Relaxed point defects in YCo2Al (Pmma)

Each is one defect in a periodic cell, named by the atoms that it adds and removes. Nearby atoms may have rearranged, and its site needn't be the most stable one. Unless it was free, the lattice is the bulk crystal's, which may come from another functional.

One interstitial H atom (Al8Co16HY8, net moment 24.4 μB), relaxed in r2SCAN with the lattice free:
33
Lattice="-4.9149 0 6.842 0.0353 0 13.7122 -9.8475 7.9417 6.8279" pbc="T T T"
Al -1.214 0.012 4.548
Y -3.644 2 4.7
Co -2.431 0.015 6.828
Co -8.537 5.961 7.447
Co -3.703 1.996 7.471
Y -6.136 2 8.948
Al -8.578 3.983 9.096
Al -6.117 3.983 11.394
Y -3.623 1.977 11.552
Y -8.619 5.948 11.612
Co -11.259 5.972 12.807
Co -6.053 1.978 13.032
Co -4.872 0.006 13.68
Co -2.399 0.015 13.691
Co -9.805 3.962 13.666
Co -7.324 3.959 13.68
H -9.805 5.773 13.666
Co -14.738 7.939 13.652
Co -3.691 1.978 14.329
Co -8.351 5.972 14.526
Y -10.99 5.948 15.721
Y -6.122 1.977 15.809
Al -13.487 7.932 15.942
Al -3.616 0.012 15.971
Al -8.545 3.967 15.953
Al -6.114 3.967 18.25
Al -11.038 7.932 18.233
Y -8.622 5.96 18.336
Co -6.041 1.996 19.89
Co -11.072 5.961 19.886
Co -9.787 3.982 20.522
Co -7.336 3.959 20.523
Y -10.953 5.96 22.709
